Relaxed structures from a DFT study of these cases:
- an O vacancy with 2 N in place of 2 O beside it near the interface of amorphous HfO2 on amorphous In2O3
- an O vacancy near the interface of amorphous HfO2 on amorphous In2O3

They can include metastable forms and reference structures, such as a clean host or a free molecule. Learned potentials proposed many of the starting structures, and made any amorphous part.

A periodic cell (Hf40In52N2O155, charge +4, net moment 2 μB), relaxed in r2SCAN:
249
Lattice="11 0 0 0 11 0 0 0 26.2338" pbc="T T T"
O 7.701 3.652 0.024
O 10.752 9.31 0.172
O 9.285 6.933 0.28
Hf 7.603 8.077 0.277
O 5.734 9.426 0.284
Hf 5.584 5.301 0.357
O 3.829 6.24 0.446
In 9.572 0.055 0.531
O 0.925 0.627 0.474
O 7.567 0.9 0.686
O 2.476 3.433 0.693
In 1.792 5.495 0.819
O 10.776 4.476 0.985
In 4.244 8.161 1.191
In 0.638 2.566 1.263
O 2.582 9.447 1.266
In 5.68 0.272 1.471
O 3.706 1.169 1.575
O 6.417 7.021 1.617
O 8.543 9.32 1.689
O 9.788 1.713 1.851
In 7.87 2.799 2.066
In 10.592 8.426 2.123
O 5.433 4.519 2.182
O 0.777 6.736 2.4
In 2.129 0.034 2.54
In 3.926 3.074 2.584
O 5.986 1.968 2.768
O 2.369 4.662 2.937
O 8.284 4.705 2.998
In 10.28 5.33 3.139
O 1.324 1.875 3.2
O 3.886 7.646 3.172
O 0.35 10.024 3.348
O 5.846 10.124 3.288
In 6.565 5.881 3.393
In 7.678 8.926 3.58
O 9.354 7.493 3.691
In 10.313 1.363 3.904
In 2.269 6.598 4.001
O 8.338 2.057 4.09
O 10.558 3.541 4.328
In 6.606 0.87 4.506
O 2.984 10.573 4.468
O 6.449 7.613 4.574
O 3.645 2.642 4.661
In 1.659 3.683 4.704
In 4.531 8.947 4.671
O 8.177 10.448 4.859
O 0.477 5.923 5.117
O 6.542 5.013 5.299
In 1.19 9.842 5.41
In 8.379 3.641 5.472
O 3.217 5.269 5.469
O 2.409 8.081 5.594
O 10.74 0.508 5.73
In 9.86 7.228 5.736
In 4.837 3.969 5.943
In 3.429 0.988 5.99
O 6.531 2.509 5.955
O 5.312 10.951 6.064
O 9.114 5.395 6.328
O 4.872 8.089 6.616
O 10.757 8.912 6.61
In 6.554 6.631 6.692
In 9.054 10.286 6.688
O 1.328 3.184 6.774
O 8.193 8.043 6.941
In 3.243 6.689 7.043
In 10.893 4.754 7.226
O 2.014 0.11 7.293
O 4.1 2.492 7.386
O 9.441 2.884 7.357
In 0.2 1.555 7.542
In 6.05 1.488 7.647
O 4.923 5.389 7.645
In 5.785 9.568 7.788
O 7.484 10.901 8.006
O 1.833 5.467 8.171
O 10.2 10.949 8.448
O 10.535 6.925 8.519
In 2.737 3.575 8.565
O 7.548 5.347 8.559
In 0.138 9.017 8.746
O 4.731 0.09 8.834
O 6.32 7.954 8.914
In 8.411 7.248 9.009
O 3.446 7.648 9.217
O 6.538 2.586 9.318
In 8.561 3.525 9.261
In 2.669 0.249 9.408
O 1.438 2.033 9.402
O 10.569 4.236 9.486
In 5.789 4.811 9.624
In 0.716 5.95 9.963
O 9.416 8.932 9.951
In 8.666 10.901 10.006
O 1.612 9.59 10.09
O 3.942 3.984 10.206
N 2.835 7.163 10.174
In 5.598 1.128 10.615
O 9.265 1.863 10.607
O 6.741 10.313 10.777
In 5.951 8.255 10.924
In 0.302 2.85 11.086
O 7.759 7.218 11.082
O 3.634 0.895 11.193
O 7.508 4.229 11.153
O 5.352 6.206 11.227
O 1.496 4.785 11.535
O 0.226 7.234 11.626
In 3.531 5.39 11.894
In 1.92 8.445 11.938
In 9.346 8.14 12.025
O 6.534 1.494 12.418
In 8.254 2.709 12.426
O 8.957 10.165 12.363
In 7.209 5.728 12.584
O 10.15 3.667 12.692
O 1.179 1.911 12.838
In 3.235 2.156 12.758
O 5.602 8.963 12.889
In 10.898 5.545 13.117
O 3.17 7.205 13.149
In 6.957 10.571 13.061
O 4.243 3.881 13.164
O 1.175 9.818 13.219
O 9.014 6.502 13.273
In 10.325 10.684 13.845
O 9.373 1.589 13.991
O 5.71 6.017 14.076
O 7.237 3.607 14.185
O 3.908 1.073 14.391
O 1.268 4.371 14.406
Hf 4.837 7.91 14.509
Hf 0.22 2.674 14.615
O 0.388 6.764 14.701
In 2.413 10.576 14.699
Hf 5.322 4.163 14.9
O 9.374 9.225 15.033
O 7.099 0.288 15.071
O 0.637 0.489 15.266
Hf 8.07 2.258 15.598
Hf 2.076 5.897 15.606
O 6.503 8.255 15.578
N 3.983 9.603 15.647
O 9.712 3.585 15.68
O 3.499 4.128 15.893
O 3.796 6.958 16.044
Hf 5.052 0.562 16.051
O 8.886 6.197 16.091
Hf 10.343 7.761 16.139
O 5.961 2.51 16.205
O 1.399 7.807 16.549
O 9.282 0.852 16.582
O 1.015 2.443 16.551
O 5.969 5.177 16.636
Hf 8.269 10.139 16.604
Hf 7.117 6.922 16.881
Hf 3.057 8.551 17.244
O 1.575 5.14 17.332
O 6.289 10.506 17.346
Hf 0.3 0.61 17.444
O 3.725 1.181 17.359
Hf 9.381 4.704 17.373
O 8.552 8.262 17.411
O 10.47 9.677 17.378
O 8.071 3.115 17.524
Hf 2.588 3.269 17.506
O 1.946 10.261 17.785
Hf 6.316 3.894 18.085
O 10.564 6.784 18.092
O 4.415 3.331 18.532
O 7.723 5.462 18.459
O 6.312 7.678 18.675
O 10.625 4.225 18.811
O 1.607 1.628 18.912
O 4.139 9.251 18.915
O 8.284 10.265 18.874
O 10.18 1.4 19.059
Hf 9.925 8.616 19.12
Hf 3.134 0.255 19.194
O 2.65 7.065 19.176
Hf 6.285 9.7 19.172
Hf 0.96 5.881 19.313
O 2.151 4.024 19.534
O 5.143 0.278 19.779
Hf 0.28 2.848 20.086
O 5.956 4.532 20.134
O 8.704 7.474 20.119
Hf 6.949 6.487 20.283
Hf 8.888 0.58 20.399
Hf 4.005 3.597 20.492
O 0.246 7.591 20.542
O 10.424 10.066 20.473
O 7.204 1.861 20.632
Hf 3.49 8.146 20.591
O 2.324 10.063 20.759
O 3.419 1.685 20.89
O 5.239 7.366 21.134
O 7.003 10.163 21.121
O 0.21 4.993 21.154
O 8.383 5.164 21.213
O 9.601 2.458 21.309
Hf 5.686 0.814 21.644
Hf 7.371 3.572 21.801
O 3.094 4.683 21.899
Hf 9.742 6.565 21.889
O 1.041 2.545 22.031
Hf 0.703 9.292 21.956
O 5.304 2.823 22.164
O 7.645 7.502 22.203
O 2.413 7.978 22.232
O 9.05 0.185 22.407
Hf 2.499 1.069 22.691
O 9.876 8.522 22.747
O 4.21 10.852 22.678
O 0.681 0.222 22.906
O 6.235 4.969 22.9
Hf 7.94 9.536 22.943
Hf 1.164 4.456 22.985
Hf 10.143 1.772 23.183
O 0.518 6.436 23.257
Hf 6.194 6.907 23.449
O 8.113 2.843 23.496
O 6.683 0.353 23.57
Hf 4.298 4.378 23.551
O 4.298 6.455 23.742
O 6.038 8.91 23.689
O 3.005 2.683 23.759
O 9.18 6.159 23.967
Hf 2.41 7.187 24.149
O 0.982 8.929 24.092
O 10.735 3.564 24.17
O 2.414 5.094 24.439
Hf 4.854 10.266 24.56
O 2.86 0.289 24.759
Hf 10.327 7.738 24.798
O 8.484 8.99 24.896
O 9.274 1.106 24.967
Hf 7.319 1.773 25.052
O 3.446 8.781 25.101
O 4.982 3.807 25.401
O 6.652 6.577 25.375
In 9.387 4.747 25.53
O 5.343 1.041 25.581
In 3.502 2.092 25.766
O 1.115 7.069 25.796
Hf 1.687 9.926 25.758

A periodic cell (Hf40In52N2O155, charge +2), relaxed in r2SCAN:
249
Lattice="11 0 0 0 11 0 0 0 26.2338" pbc="T T T"
O 10.759 9.333 0.161
O 9.282 6.955 0.272
Hf 7.611 8.097 0.271
O 5.735 9.466 0.27
O 0.919 0.665 0.441
Hf 5.54 5.358 0.364
O 3.804 6.312 0.449
In 9.587 0.082 0.53
O 7.578 0.91 0.677
O 2.485 3.484 0.706
In 1.787 5.551 0.867
O 10.784 4.508 0.972
In 4.263 8.218 1.225
O 2.598 9.5 1.234
In 0.641 2.6 1.255
In 5.681 0.321 1.46
O 3.71 1.22 1.567
O 6.386 7.081 1.622
O 8.546 9.345 1.678
O 9.786 1.745 1.847
In 7.878 2.844 2.06
In 10.591 8.465 2.126
O 5.415 4.577 2.188
O 0.792 6.797 2.392
In 2.125 0.07 2.522
In 3.885 3.134 2.592
O 5.993 2.018 2.752
O 8.285 4.779 2.901
O 2.386 4.746 2.969
In 10.283 5.379 3.121
O 1.337 1.914 3.17
O 3.86 7.747 3.197
O 0.365 10.051 3.334
O 5.842 10.168 3.264
In 6.583 5.922 3.402
In 7.663 8.962 3.569
O 9.335 7.522 3.674
In 10.33 1.442 3.904
O 8.341 2.131 4.099
In 2.288 6.694 4.075
O 10.569 3.588 4.295
O 2.988 10.636 4.439
In 6.606 0.923 4.493
O 6.428 7.662 4.572
O 3.619 2.754 4.666
In 4.529 9.024 4.71
In 1.638 3.847 4.778
O 8.164 10.496 4.831
O 0.485 5.976 5.024
O 6.581 5.074 5.32
In 1.205 9.905 5.416
In 8.384 3.657 5.547
O 3.22 5.396 5.568
O 10.713 0.542 5.708
In 9.883 7.233 5.714
O 2.433 8.164 5.68
In 3.428 1.069 5.946
O 6.512 2.561 5.947
In 4.831 4.068 5.958
O 5.298 10.999 6.026
O 9.175 5.399 6.339
O 4.885 8.158 6.637
O 10.762 8.934 6.559
In 6.565 6.701 6.737
In 9.018 10.273 6.664
O 1.264 3.248 6.802
O 8.258 8.055 6.903
O 2.001 0.196 7.225
In 3.31 6.808 7.276
O 4.091 2.551 7.359
O 9.407 2.889 7.404
In 10.855 4.804 7.414
In 0.16 1.568 7.534
In 6.028 1.526 7.628
O 4.975 5.416 7.679
In 5.769 9.599 7.851
O 7.445 10.92 7.986
O 1.867 5.495 8.181
O 10.132 10.947 8.401
O 10.553 6.894 8.525
In 2.712 3.588 8.564
O 7.575 5.301 8.603
In 0.087 9.006 8.678
O 4.689 0.144 8.779
O 6.407 7.897 8.792
In 8.433 7.203 9.051
O 6.522 2.558 9.332
In 8.573 3.505 9.33
In 2.64 0.292 9.355
O 1.395 2.05 9.379
O 10.576 4.301 9.548
In 5.775 4.733 9.641
O 3.725 7.627 9.576
O 9.411 8.913 9.94
In 0.89 6.052 10.026
O 1.512 9.697 9.955
In 8.608 10.853 10.006
O 3.914 3.913 10.208
In 5.564 1.079 10.6
O 9.264 1.806 10.608
N 2.802 7.104 10.566
O 6.633 10.206 10.705
In 5.685 8.087 10.774
In 0.304 2.863 11.101
O 7.654 7.266 11.079
O 3.596 0.865 11.176
O 7.547 4.154 11.177
O 5.411 6.031 11.31
O 1.436 4.706 11.594
O 0.154 7.237 11.688
In 1.859 8.544 11.752
In 3.473 5.42 11.909
In 9.277 8.102 12.033
O 6.534 1.38 12.388
In 8.247 2.616 12.44
O 8.881 10.127 12.361
In 7.196 5.704 12.545
In 3.236 2.16 12.737
O 10.133 3.601 12.738
O 1.186 1.867 12.833
O 5.447 8.815 12.838
In 6.835 10.418 13
O 4.29 3.854 13.132
In 10.873 5.506 13.098
O 1.165 9.77 13.184
O 8.98 6.443 13.259
O 3.161 6.763 13.708
In 10.3 10.631 13.826
O 9.372 1.518 13.992
O 7.234 3.484 14.182
O 5.848 5.973 14.179
O 3.901 1.033 14.36
O 1.261 4.323 14.432
Hf 0.222 2.638 14.594
Hf 4.828 7.801 14.565
O 0.339 6.666 14.725
In 2.413 10.523 14.657
Hf 5.353 4.112 14.87
O 7.074 0.197 15.022
O 9.388 9.152 15.009
O 0.637 0.432 15.255
Hf 2.172 5.945 15.45
Hf 8.057 2.164 15.597
O 6.555 8.264 15.59
N 3.976 9.561 15.631
O 9.69 3.501 15.682
O 3.531 4.108 15.85
Hf 5.046 0.506 16.017
O 8.89 6.141 16.11
Hf 10.375 7.713 16.135
O 5.961 2.442 16.211
O 3.931 6.945 16.267
O 1.458 7.841 16.419
O 1.028 2.409 16.541
O 9.258 0.765 16.569
O 6.001 5.096 16.646
Hf 8.243 10.046 16.556
Hf 7.107 6.871 16.856
Hf 9.355 4.623 17.348
O 1.669 5.186 17.316
Hf 3.083 8.522 17.25
O 6.293 10.477 17.339
Hf 0.308 0.575 17.425
O 3.751 1.105 17.357
O 8.556 8.204 17.413
O 10.473 9.638 17.36
O 8.065 3.038 17.535
Hf 2.567 3.338 17.454
O 1.921 10.246 17.831
Hf 6.31 3.826 18.086
O 10.637 6.832 18.083
O 4.388 3.305 18.515
O 7.723 5.405 18.468
O 6.326 7.657 18.669
O 10.654 4.224 18.763
O 1.61 1.633 18.911
O 4.15 9.254 18.934
O 8.292 10.227 18.874
O 10.179 1.398 19.03
Hf 9.932 8.61 19.103
Hf 3.139 0.269 19.167
O 2.657 7.087 19.198
Hf 6.286 9.687 19.161
Hf 0.998 5.878 19.268
O 2.151 4.029 19.539
O 5.159 0.284 19.765
Hf 0.288 2.848 20.058
O 5.944 4.509 20.134
O 8.728 7.432 20.104
Hf 6.958 6.466 20.258
Hf 8.898 0.57 20.37
Hf 3.995 3.592 20.474
O 10.435 10.072 20.459
O 7.212 1.858 20.621
O 0.254 7.604 20.552
Hf 3.509 8.156 20.604
O 2.336 10.073 20.787
O 3.437 1.681 20.891
O 0.209 4.997 21.132
O 5.251 7.344 21.136
O 6.997 10.156 21.118
O 8.384 5.154 21.22
O 9.616 2.451 21.285
Hf 5.685 0.813 21.626
Hf 7.366 3.565 21.794
O 3.106 4.691 21.891
Hf 9.753 6.568 21.865
Hf 0.714 9.286 21.936
O 1.054 2.548 22.011
O 5.312 2.818 22.17
O 7.652 7.51 22.187
O 2.424 7.967 22.236
O 9.052 0.187 22.386
Hf 2.505 1.069 22.682
O 9.877 8.528 22.741
O 4.219 10.854 22.676
O 0.684 0.231 22.912
O 6.244 4.964 22.907
Hf 7.942 9.541 22.928
Hf 1.17 4.466 22.96
Hf 10.153 1.771 23.16
O 0.516 6.439 23.247
Hf 6.214 6.906 23.441
O 8.126 2.836 23.477
Hf 4.302 4.385 23.542
O 6.692 0.347 23.568
O 6.039 8.908 23.687
O 3.013 2.69 23.753
O 4.316 6.461 23.756
O 9.175 6.171 23.962
O 10.742 3.569 24.148
O 0.986 8.934 24.078
Hf 2.419 7.192 24.152
O 2.42 5.102 24.415
Hf 4.867 10.28 24.558
O 2.874 0.315 24.757
Hf 10.327 7.749 24.785
O 9.289 1.102 24.949
O 8.482 9 24.887
Hf 7.338 1.775 25.042
O 3.444 8.805 25.077
O 4.964 3.852 25.416
O 6.655 6.589 25.382
In 9.398 4.756 25.514
O 5.349 1.076 25.566
Hf 1.69 9.952 25.731
In 3.504 2.127 25.768
O 1.107 7.074 25.78
O 7.733 3.633 26.227

A periodic cell (Hf40In52N2O155, charge +4), relaxed in HSE06:
249
Lattice="11 0 0 0 11 0 0 0 26.2338" pbc="T T T"
O 10.849 9.554 0.108
Hf 5.236 5.531 0.216
O 5.778 9.559 0.283
O 10.95 4.569 0.427
O 9.505 7.288 0.43
Hf 7.734 8.257 0.417
In 9.795 0.313 0.557
O 1.059 0.866 0.558
O 7.719 0.861 0.628
O 3.669 6.626 0.632
In 1.616 5.821 0.913
O 2.724 3.769 0.951
O 2.807 9.735 1.241
In 5.714 0.434 1.357
In 0.788 2.909 1.351
O 3.76 1.365 1.569
In 4.363 8.392 1.552
O 9.914 2.008 1.833
O 8.634 9.487 1.825
In 7.966 2.915 1.974
O 5.477 4.789 2.033
O 6.461 7.598 1.962
In 10.622 8.524 2.071
O 1.366 7.446 2.293
In 2.142 0.247 2.51
O 6.112 2.142 2.539
In 4.176 3.178 2.659
O 1.026 4.915 2.902
O 8.239 4.765 2.978
O 0.209 10.333 3.24
O 5.576 10.305 3.225
O 1.371 2.062 3.274
In 6.542 5.971 3.395
In 7.319 9.149 3.41
O 4.099 7.647 3.508
In 10.113 5.373 3.564
O 9.857 7.442 3.737
In 10.291 1.433 3.856
In 2.283 6.614 3.943
O 8.275 2.03 4.018
O 3.465 4.577 4.195
In 6.372 1.031 4.459
O 2.694 10.655 4.505
O 4.372 2.087 4.577
O 10.419 3.487 4.656
In 1.548 3.705 4.659
O 7.05 7.548 4.655
In 4.186 9.166 4.91
O 7.849 10.448 4.945
In 0.866 9.805 5.242
O 6.43 5.011 5.332
In 8.361 3.591 5.483
In 8.944 7.544 5.613
O 2.184 8.171 5.557
O 10.636 0.582 5.733
O 1.317 5.656 5.663
In 4.799 3.796 5.765
O 9.26 5.518 5.779
In 3.226 1.039 6.042
O 6.715 2.436 6.111
O 5.114 10.772 6.119
O 1.76 2.736 6.516
O 10.344 8.919 6.485
O 4.629 7.961 6.618
In 8.96 10.605 6.639
In 6.088 6.428 6.902
In 10.789 5.007 7.099
In 2.736 6.744 7.082
O 7.639 7.92 7.205
O 4.263 5.261 7.277
O 1.942 0.019 7.377
O 4.215 2.433 7.381
O 9.644 3.146 7.423
In 0.295 1.57 7.546
In 5.996 1.369 7.683
In 5.771 9.404 7.765
O 7.43 10.818 8.055
O 1.587 5.214 8.247
In 2.841 3.584 8.447
O 10.242 6.718 8.415
O 10.167 10.967 8.42
O 7.245 5.218 8.508
In 10.992 8.899 8.556
O 4.759 10.991 8.864
O 5.858 7.782 9.021
In 8.185 7.119 9.055
O 1.89 7.669 9.15
In 8.559 3.415 9.308
In 2.703 0.283 9.358
O 1.46 2.098 9.362
O 6.576 2.445 9.379
O 10.334 4.269 9.904
In 5.815 4.566 9.906
O 9.36 8.805 9.867
In 0.571 5.941 9.952
O 1.466 9.687 9.983
In 8.674 10.796 10.011
N 2.419 8.601 10.081
O 3.909 3.925 10.188
In 5.642 0.924 10.634
O 9.24 1.748 10.621
O 6.774 10.139 10.82
In 5.766 8.157 10.994
In 0.338 2.854 11.104
O 7.623 7.138 11.084
O 3.658 0.826 11.153
O 7.478 4.15 11.215
O 5.221 6.09 11.327
O 1.494 4.845 11.529
O 0.136 7.157 11.644
In 3.487 5.178 12.005
In 9.271 8.044 11.958
In 1.902 8.116 12.21
O 6.577 1.343 12.418
In 8.283 2.579 12.432
O 8.987 10.043 12.371
In 7.19 5.632 12.657
O 1.226 1.881 12.791
In 3.28 1.957 12.789
O 10.163 3.554 12.775
O 5.537 8.875 12.939
In 10.822 5.459 13.137
In 6.987 10.431 13.081
O 4.312 3.673 13.154
O 8.965 6.447 13.248
O 1.243 9.702 13.26
O 3.098 6.881 13.424
In 10.368 10.566 13.849
O 9.4 1.454 13.975
O 5.714 5.894 14.102
O 7.282 3.511 14.155
O 3.927 0.92 14.421
O 1.268 4.32 14.393
Hf 0.249 2.597 14.58
O 0.387 6.723 14.638
Hf 4.899 7.798 14.611
In 2.437 10.451 14.781
Hf 5.359 4.031 14.91
O 7.125 0.165 15.079
O 9.412 9.161 15.051
O 0.681 0.441 15.236
Hf 2.124 5.892 15.493
Hf 8.097 2.141 15.574
O 6.586 8.123 15.57
O 9.729 3.457 15.658
N 4.043 9.505 15.675
O 3.535 4.087 15.842
Hf 5.114 0.431 16.078
O 9.024 6.088 16.132
O 3.857 6.883 16.136
Hf 10.404 7.715 16.145
O 6.001 2.401 16.168
O 1.461 7.816 16.4
O 1.066 2.405 16.531
O 9.308 0.779 16.575
O 6.07 5.068 16.609
Hf 8.303 10.062 16.641
Hf 7.227 6.81 16.895
O 1.637 5.146 17.275
Hf 3.086 8.471 17.262
Hf 0.345 0.579 17.425
O 3.806 1.123 17.368
Hf 9.418 4.545 17.352
O 8.639 8.184 17.391
O 10.507 9.659 17.381
O 6.327 10.379 17.379
O 8.091 3.002 17.507
Hf 2.617 3.288 17.467
O 1.979 10.241 17.766
Hf 6.376 3.837 18.099
O 10.713 6.888 18.117
O 4.455 3.325 18.504
O 7.806 5.357 18.458
O 6.408 7.575 18.597
O 10.701 4.232 18.786
O 1.677 1.622 18.895
O 4.163 9.259 18.857
O 8.313 10.183 18.889
O 10.237 1.386 19.012
O 2.682 7.105 19.122
Hf 9.976 8.626 19.123
Hf 3.2 0.241 19.15
Hf 6.288 9.565 19.248
Hf 1.028 5.889 19.271
O 2.212 4.034 19.502
O 5.192 0.214 19.789
Hf 0.357 2.829 20.041
O 5.979 4.566 20.11
O 8.733 7.468 20.098
Hf 6.974 6.512 20.322
Hf 8.921 0.575 20.359
Hf 4.052 3.615 20.46
O 10.479 10.097 20.465
O 7.239 1.908 20.59
O 0.283 7.637 20.59
Hf 3.49 8.197 20.567
O 2.386 9.999 20.729
O 5.384 7.778 20.848
O 3.547 1.687 20.893
O 0.3 5.072 21.112
O 7.069 10.218 21.113
O 9.694 2.432 21.238
O 8.45 5.189 21.229
Hf 5.721 0.842 21.61
Hf 7.405 3.603 21.77
O 3.252 4.826 21.828
O 1.19 2.623 21.942
Hf 9.775 6.63 21.874
Hf 0.758 9.323 21.951
O 5.378 2.888 22.177
O 7.688 7.543 22.189
O 2.497 7.885 22.265
O 9.099 0.207 22.363
Hf 2.603 1.196 22.744
O 4.264 10.931 22.71
O 0.791 0.302 22.837
O 6.291 5.145 22.776
O 9.913 8.58 22.761
Hf 1.245 4.559 22.896
Hf 7.955 9.574 22.918
Hf 10.244 1.757 23.099
O 0.341 6.422 23.344
O 8.152 2.874 23.441
O 6.747 0.305 23.546
Hf 4.396 4.506 23.511
O 6.107 8.806 23.744
O 3.028 2.853 23.79
Hf 6.709 6.832 23.797
O 10.783 3.596 23.924
O 8.918 6.253 24.045
O 1.064 9.024 24.05
Hf 2.579 7.333 24.223
O 2.538 5.285 24.278
O 4.7 6.428 24.28
Hf 4.994 10.291 24.557
O 2.91 0.479 24.789
Hf 10.383 7.859 24.813
O 9.426 1.138 24.89
O 8.457 8.956 24.873
Hf 7.444 1.758 25.033
O 3.499 8.961 25.021
In 9.448 4.602 25.247
O 4.99 3.889 25.381
O 5.423 1.153 25.531
O 1.188 7.276 25.72
In 3.546 2.274 25.833
O 6.851 6.552 25.821
Hf 1.802 10.072 25.755
O 7.913 3.5 26.125

A periodic cell (Hf40In52N2O155, charge +3, net moment 1 μB), relaxed in HSE06:
249
Lattice="11 0 0 0 11 0 0 0 26.2338" pbc="T T T"
O 7.798 3.56 -0.001
O 10.751 9.311 0.192
O 9.257 6.917 0.263
Hf 7.604 8.062 0.28
O 5.707 9.456 0.297
O 0.874 0.671 0.395
Hf 5.488 5.379 0.373
In 9.592 0.063 0.534
O 3.756 6.315 0.461
O 7.594 0.85 0.675
O 2.482 3.452 0.708
In 1.754 5.51 0.847
O 10.79 4.459 0.962
In 4.203 8.232 1.179
O 2.576 9.538 1.223
In 0.637 2.563 1.255
In 5.702 0.309 1.484
O 3.734 1.215 1.6
O 6.373 7.028 1.604
O 8.533 9.293 1.707
O 9.787 1.697 1.889
In 7.915 2.808 2.076
O 5.392 4.547 2.181
In 10.579 8.456 2.157
O 0.757 6.77 2.361
In 2.147 0.045 2.562
In 3.863 3.127 2.594
O 6.057 1.987 2.767
O 8.313 4.752 2.874
O 2.374 4.734 2.952
O 1.341 1.87 3.15
In 10.293 5.358 3.128
O 3.805 7.795 3.155
O 5.847 10.171 3.304
In 6.614 5.869 3.36
O 0.413 9.984 3.363
In 7.664 8.95 3.597
O 9.334 7.526 3.726
In 10.357 1.477 3.937
In 2.269 6.688 4.003
O 8.369 2.134 4.163
O 10.623 3.586 4.279
In 6.62 0.927 4.526
O 6.399 7.616 4.511
O 2.979 10.626 4.489
O 3.619 2.743 4.669
In 4.513 9.027 4.663
In 1.658 3.868 4.783
O 8.121 10.462 4.889
O 0.492 5.98 4.984
O 6.586 5.053 5.288
In 1.188 9.868 5.432
O 3.221 5.371 5.508
In 8.356 3.643 5.602
O 2.392 8.121 5.639
O 10.715 0.511 5.711
In 9.911 7.204 5.743
In 4.838 4.056 5.949
In 3.41 1.075 5.973
O 6.511 2.564 5.988
O 5.289 0.055 6.067
O 9.222 5.359 6.341
In 6.498 6.747 6.602
O 4.863 8.198 6.589
O 10.74 8.918 6.613
In 9.028 10.27 6.683
O 1.265 3.185 6.776
O 8.209 7.986 6.902
In 3.225 6.771 7.148
O 2.009 0.182 7.265
O 4.09 2.572 7.367
O 9.419 2.87 7.439
In 10.841 4.7 7.421
In 0.184 1.528 7.534
O 4.98 5.495 7.602
In 6.011 1.518 7.654
In 5.729 9.616 7.829
O 7.442 10.903 7.989
O 1.803 5.419 8.133
O 10.146 10.942 8.414
In 2.702 3.564 8.567
O 7.574 5.289 8.617
O 10.532 6.916 8.558
O 4.688 0.131 8.835
In 0.101 9.01 8.752
O 6.329 7.97 8.873
In 8.396 7.211 8.978
O 3.373 7.688 9.247
O 6.511 2.562 9.34
In 2.632 0.258 9.415
O 1.408 2.046 9.398
In 8.536 3.503 9.354
O 10.546 4.274 9.571
In 5.764 4.852 9.587
O 9.363 8.926 9.921
In 0.824 5.997 9.985
In 8.625 10.886 9.978
O 3.927 4.054 10.148
O 1.503 9.686 10.07
N 2.678 7.224 10.243
In 5.591 1.118 10.634
O 9.245 1.823 10.622
O 6.707 10.284 10.759
In 5.913 8.226 10.883
O 7.726 7.205 11.05
In 0.309 2.864 11.102
O 3.624 0.958 11.167
O 7.483 4.173 11.202
O 5.319 6.202 11.222
O 1.485 4.74 11.561
O 0.216 7.219 11.674
In 3.508 5.37 11.903
In 1.965 8.399 11.921
In 9.337 8.096 11.976
O 6.561 1.414 12.422
O 8.943 10.093 12.392
In 8.254 2.659 12.452
In 7.198 5.722 12.542
O 10.143 3.628 12.713
O 1.177 1.888 12.831
In 3.221 2.123 12.793
O 5.562 8.906 12.874
O 4.266 3.831 13.127
In 10.875 5.519 13.106
In 6.948 10.495 13.057
O 8.994 6.47 13.227
O 1.223 9.756 13.219
O 3.091 6.982 13.407
In 10.349 10.629 13.831
O 9.388 1.529 13.992
O 5.744 5.965 14.055
O 7.245 3.525 14.193
O 3.898 1.021 14.395
O 1.256 4.345 14.405
Hf 4.838 7.838 14.53
Hf 0.218 2.647 14.598
O 0.336 6.695 14.72
In 2.421 10.517 14.716
Hf 5.344 4.121 14.866
O 7.113 0.232 15.068
O 9.407 9.205 15.054
O 0.654 0.447 15.254
Hf 2.118 5.934 15.49
Hf 8.069 2.198 15.595
O 6.515 8.188 15.573
N 4.001 9.563 15.646
O 9.701 3.53 15.679
O 3.523 4.118 15.844
Hf 5.066 0.51 16.044
O 8.907 6.161 16.125
O 3.851 6.939 16.126
Hf 10.367 7.736 16.15
O 5.963 2.466 16.201
O 1.44 7.839 16.444
O 1.037 2.422 16.526
O 9.299 0.825 16.591
O 6.01 5.136 16.603
Hf 8.301 10.111 16.611
Hf 7.136 6.891 16.897
Hf 3.076 8.522 17.25
O 1.639 5.179 17.287
O 6.319 10.473 17.347
Hf 0.325 0.595 17.434
O 3.773 1.121 17.371
Hf 9.367 4.637 17.356
O 8.57 8.238 17.415
O 10.48 9.667 17.398
O 8.059 3.07 17.523
Hf 2.578 3.323 17.46
O 1.956 10.248 17.797
Hf 6.305 3.861 18.062
O 10.627 6.832 18.092
O 4.397 3.329 18.507
O 7.718 5.417 18.46
O 6.336 7.661 18.687
O 10.661 4.221 18.766
O 1.63 1.638 18.887
O 4.16 9.243 18.923
O 8.3 10.241 18.889
O 10.21 1.387 19.052
Hf 9.934 8.605 19.128
Hf 3.152 0.255 19.179
O 2.651 7.091 19.174
Hf 6.297 9.687 19.174
Hf 0.985 5.879 19.28
O 2.159 4.038 19.515
O 5.161 0.264 19.791
Hf 0.302 2.845 20.066
O 5.95 4.507 20.118
O 8.721 7.434 20.119
Hf 6.957 6.463 20.284
Hf 8.916 0.571 20.397
Hf 4.004 3.583 20.473
O 10.438 10.058 20.478
O 0.251 7.588 20.553
Hf 3.495 8.154 20.598
O 7.227 1.847 20.65
O 2.339 10.043 20.758
O 3.42 1.677 20.878
O 0.212 4.982 21.123
O 5.246 7.354 21.137
O 7.013 10.148 21.127
O 8.377 5.148 21.225
O 9.643 2.423 21.292
Hf 5.713 0.794 21.65
Hf 7.351 3.565 21.808
O 3.105 4.67 21.883
Hf 9.748 6.559 21.881
O 1.066 2.544 22.017
Hf 0.711 9.281 21.956
O 5.308 2.811 22.153
O 7.649 7.493 22.207
O 2.423 7.982 22.241
O 9.064 0.168 22.403
Hf 2.522 1.083 22.692
O 9.877 8.51 22.749
O 4.221 10.867 22.689
O 0.712 0.221 22.917
O 6.22 4.971 22.888
Hf 7.944 9.528 22.947
Hf 1.164 4.46 22.956
Hf 10.156 1.759 23.175
O 0.526 6.436 23.222
Hf 6.179 6.913 23.439
O 8.123 2.808 23.471
Hf 4.29 4.381 23.547
O 6.689 0.331 23.576
O 6.035 8.908 23.698
O 3.03 2.685 23.771
O 4.292 6.455 23.761
O 9.204 6.137 23.969
O 10.742 3.557 24.14
O 0.969 8.92 24.097
Hf 2.397 7.187 24.155
O 2.412 5.092 24.402
Hf 4.865 10.282 24.573
O 2.892 0.322 24.776
Hf 10.316 7.726 24.801
O 8.477 8.969 24.897
O 9.298 1.079 24.953
Hf 7.359 1.759 25.063
O 3.424 8.804 25.092
O 4.971 3.858 25.414
O 6.624 6.578 25.373
In 9.409 4.727 25.517
O 5.365 1.068 25.586
Hf 1.668 9.977 25.725
In 3.534 2.124 25.782
O 1.078 7.021 25.766
